Relaxed structures: Fm-3m Ac(111) on P63mc AlN(10-10)

8 cells of Ac(111) on 7 of AlN(10-10), with [21-3] along [1-21-6]; the film is strained by +1.0% and −3.6% in the plane and +0.6% along its normal. The learned potential PET-MAD placed the film on the substrate, for up to three pairs of terminations. DFT then relaxed up to 6 Å on each side of the interface, with the rest of the substrate held and the rest of the film rigid, and the same atoms of each slab alone.

The strained slab of Fm-3m Ac(111) alone (Ac32), relaxed in r2SCAN+rVV10:
32
Lattice="3.1016 9.9436 0 -9.3047 4.9718 0 0 0 23.04" pbc="T T F"
Ac -1.18 2.538 6.717
Ac -5.056 3.158 6.715
Ac 1.145 5.645 6.719
Ac -2.731 6.267 6.719
Ac -6.607 6.888 6.716
Ac -0.404 9.373 6.718
Ac -4.282 9.997 6.716
Ac -5.832 13.723 6.715
Ac -1.024 4.803 9.84
Ac -4.902 5.424 9.839
Ac -8.779 6.046 9.839
Ac 1.301 7.91 9.84
Ac -2.576 8.531 9.84
Ac -6.452 9.153 9.84
Ac -0.249 11.639 9.84
Ac -4.126 12.26 9.84
Ac 0.265 3.168 13.137
Ac -3.612 3.79 13.137
Ac -7.489 4.411 13.137
Ac -1.286 6.897 13.137
Ac -5.163 7.518 13.137
Ac 1.04 10.004 13.137
Ac -2.837 10.626 13.137
Ac -6.714 11.247 13.137
Ac -1.938 2.359 16.247
Ac 0.388 5.466 16.247
Ac -3.489 6.088 16.247
Ac -7.366 6.709 16.247
Ac -1.163 9.195 16.247
Ac -5.04 9.816 16.247
Ac -2.713 12.924 16.247
Ac -6.59 13.545 16.247
